Relaxed structures: Fd-3m CoCr2O4(110) on F-43m InP(110)

1 cell of CoCr2O4(110) on 2 of InP(110), with [1-10] along [001]; the film is strained by +0.3% and +0.3% in the plane and −0.1% along its normal. The learned potential PET-MAD placed the film on the substrate, for up to three pairs of terminations. DFT then relaxed up to 6 Å on each side of the interface, with the rest of the substrate held and the rest of the film rigid, and the same atoms of each slab alone.

The interface (14 Co, 28 Cr, 22 In, 56 O and 22 P atoms), relaxed in r2SCAN+rVV10:
142
Lattice="0 5.886 0 -8.3241 0 0 0 0 57.6" pbc="T T F"
P -6.245 4.235 7.204
P -2.083 4.235 7.204
In -4.165 5.468 7.865
In -0.003 5.468 7.865
In -6.24 2.93 9.424
In -2.079 2.93 9.424
P -8.322 1.466 9.524
P -4.16 1.466 9.524
P -6.242 4.383 11.558
P -2.08 4.383 11.558
In -8.322 5.865 11.618
In -4.16 5.865 11.618
P -4.162 1.472 13.664
P 0 1.472 13.664
In -6.243 2.943 13.664
In -2.081 2.943 13.664
In -4.162 0 15.745
In 0 0 15.745
P -6.243 4.415 15.745
P -2.081 4.415 15.745
P -4.162 1.472 17.826
P 0 1.472 17.826
In -6.243 2.943 17.826
In -2.081 2.943 17.826
In -4.162 0 19.907
In 0 0 19.907
P -6.243 4.415 19.907
P -2.081 4.415 19.907
P -4.162 1.472 21.988
P 0 1.472 21.988
In -6.243 2.943 21.988
In -2.081 2.943 21.988
In -4.125 5.859 24.043
In -8.304 0.014 24.079
P -6.226 4.408 24.102
P -2.04 4.385 24.126
P -4.076 1.531 26.068
P -8.243 1.446 26.193
In -6.185 2.963 26.241
In -1.971 2.981 26.303
In -4.315 5.729 27.883
In -8.153 5.673 28.156
P -6.112 4.152 28.513
P -2.052 4.399 28.493
O -0.547 1.147 29.645
O -4.429 1.074 29.732
Cr -2.385 1.051 29.789
Co -1.643 4.055 30.997
O -2.684 2.436 31.098
Cr -4.747 2.554 31.06
Cr -4.753 5.601 31.147
Co -7.735 1.167 31.161
O -6.598 2.656 31.228
O -6.613 5.521 31.234
O -2.698 5.679 31.184
O -4.571 1.16 32.422
O -4.766 4.061 32.354
Cr -6.779 4.078 32.485
Cr -2.6 1.149 32.599
O -0.458 4.087 32.609
O -0.639 1.149 32.71
Co -5.773 1.149 34.013
O -2.516 2.499 34.018
Cr -0.526 2.624 34.005
O -6.878 2.754 34.014
Co -3.662 4.089 33.993
O -6.877 5.424 34.013
Cr -0.525 5.557 34.001
O -2.518 5.686 34.026
O -0.63 1.152 35.341
O -0.433 4.087 35.341
Cr -2.612 1.148 35.464
Cr -6.775 4.092 35.465
O -4.596 1.144 35.587
O -4.792 4.095 35.587
Co -7.807 1.138 36.931
O -2.704 2.495 36.93
Cr -4.694 2.619 36.93
O -6.683 2.744 36.93
Co -1.58 4.101 36.93
O -6.663 5.419 36.93
Cr -4.693 5.562 36.931
O -2.723 5.706 36.93
O -4.595 1.144 38.273
O -4.792 4.095 38.273
Cr -2.613 1.149 38.397
Cr -6.774 4.091 38.396
O -0.629 1.152 38.52
O -0.434 4.087 38.519
Co -5.742 1.159 39.863
O -2.501 2.476 39.862
Cr -0.531 2.619 39.863
O -6.885 2.763 39.862
Co -3.645 4.081 39.863
O -6.866 5.438 39.862
Cr -0.532 5.562 39.863
O -2.521 5.687 39.862
O -0.63 1.152 41.206
O -0.433 4.087 41.206
Cr -2.612 1.148 41.328
Cr -6.775 4.092 41.33
O -4.596 1.144 41.452
O -4.792 4.095 41.452
Co -7.807 1.138 42.795
O -2.704 2.495 42.794
Cr -4.694 2.619 42.795
O -6.683 2.744 42.794
Co -1.58 4.101 42.795
O -6.663 5.419 42.795
Cr -4.693 5.562 42.795
O -2.723 5.706 42.795
O -4.595 1.144 44.138
O -4.792 4.095 44.138
Cr -2.613 1.149 44.262
Cr -6.774 4.091 44.261
O -0.629 1.152 44.384
O -0.434 4.087 44.384
Co -5.829 1.149 45.671
O -2.508 2.513 45.706
Cr -0.494 2.605 45.72
O -6.873 2.782 45.741
Co -3.697 4.09 45.745
O -6.875 5.403 45.738
Cr -0.494 5.577 45.719
O -2.506 5.667 45.704
Cr -2.606 1.147 47.107
O -0.661 1.148 47.072
O -0.432 4.092 47.06
O -4.568 1.147 47.189
Cr -6.832 4.092 47.379
O -4.772 4.093 47.453
Co -1.788 4.089 48.328
Cr -4.817 2.487 48.558
O -2.807 2.54 48.587
O -6.646 2.664 48.636
O -6.647 5.519 48.636
O -2.803 5.639 48.591
Cr -4.817 5.695 48.561
Co -7.872 1.148 48.947
Cr -2.551 1.149 49.92
O -4.442 1.147 49.963
O -0.861 1.158 50.34

The strained slab of Fd-3m CoCr2O4(110) alone (14 Co, 28 Cr and 56 O atoms), relaxed in r2SCAN+rVV10:
98
Lattice="0 5.886 0 -8.3241 0 0 0 0 34.56" pbc="T T F"
O -0.678 1.172 6.983
O -4.469 1.165 7.232
Cr -2.398 1.166 7.198
Co -7.756 1.166 8.388
Cr -4.745 2.537 8.537
O -2.684 2.515 8.524
Cr -4.745 5.678 8.536
O -2.682 5.7 8.521
O -6.595 2.692 8.584
O -6.595 5.527 8.585
Co -1.715 4.107 8.789
O -4.737 4.108 9.777
O -4.521 1.164 9.887
Cr -6.733 4.109 9.868
Cr -2.549 1.163 10.006
O -0.579 1.164 10.095
O -0.368 4.109 10.094
Co -5.73 1.165 11.446
O -2.459 2.516 11.423
Cr -0.459 2.63 11.428
O -6.819 2.775 11.424
Co -3.642 4.107 11.399
O -6.82 5.441 11.427
Cr -0.459 5.585 11.43
O -2.459 5.697 11.426
O -0.575 1.168 12.758
O -0.378 4.103 12.758
Cr -2.557 1.164 12.881
Cr -6.72 4.108 12.882
O -4.54 1.16 13.005
O -4.736 4.111 13.005
Co -7.752 1.154 14.348
O -2.649 2.511 14.347
Cr -4.638 2.635 14.348
O -6.627 2.76 14.347
Co -1.525 4.118 14.348
O -6.608 5.435 14.347
Cr -4.638 5.578 14.348
O -2.668 5.722 14.348
O -4.54 1.16 15.691
O -4.737 4.111 15.691
Cr -2.558 1.165 15.815
Cr -6.719 4.107 15.813
O -0.574 1.168 15.937
O -0.378 4.103 15.937
Co -5.687 1.175 17.28
O -2.446 2.492 17.28
Cr -0.476 2.635 17.28
O -6.83 2.779 17.28
Co -3.59 4.097 17.28
O -6.811 5.454 17.279
Cr -0.476 5.579 17.28
O -2.465 5.703 17.279
O -0.575 1.168 18.623
O -0.378 4.103 18.623
Cr -2.557 1.164 18.746
Cr -6.72 4.108 18.747
O -4.54 1.16 18.869
O -4.736 4.111 18.869
Co -7.752 1.154 20.212
O -2.649 2.511 20.212
Cr -4.638 2.635 20.212
O -6.627 2.76 20.212
Co -1.525 4.118 20.212
O -6.608 5.435 20.212
Cr -4.638 5.578 20.213
O -2.668 5.722 20.212
O -4.54 1.16 21.555
O -4.737 4.111 21.555
Cr -2.558 1.165 21.679
Cr -6.719 4.107 21.678
O -0.574 1.168 21.802
O -0.378 4.103 21.801
Co -5.774 1.165 23.088
O -2.452 2.529 23.123
Cr -0.439 2.621 23.138
Cr -0.439 5.593 23.136
O -2.451 5.683 23.122
O -6.818 2.798 23.158
Co -3.642 4.106 23.162
O -6.82 5.419 23.155
Cr -2.551 1.163 24.524
O -0.605 1.164 24.489
O -0.377 4.108 24.478
O -4.513 1.163 24.607
Cr -6.777 4.108 24.797
O -4.717 4.109 24.87
Co -1.733 4.105 25.745
Cr -4.762 2.503 25.975
O -2.752 2.556 26.004
Cr -4.762 5.711 25.978
O -2.748 5.655 26.008
O -6.591 2.68 26.053
O -6.591 5.535 26.054
Co -7.817 1.164 26.364
Cr -2.496 1.165 27.338
O -4.387 1.163 27.38
O -0.805 1.174 27.757
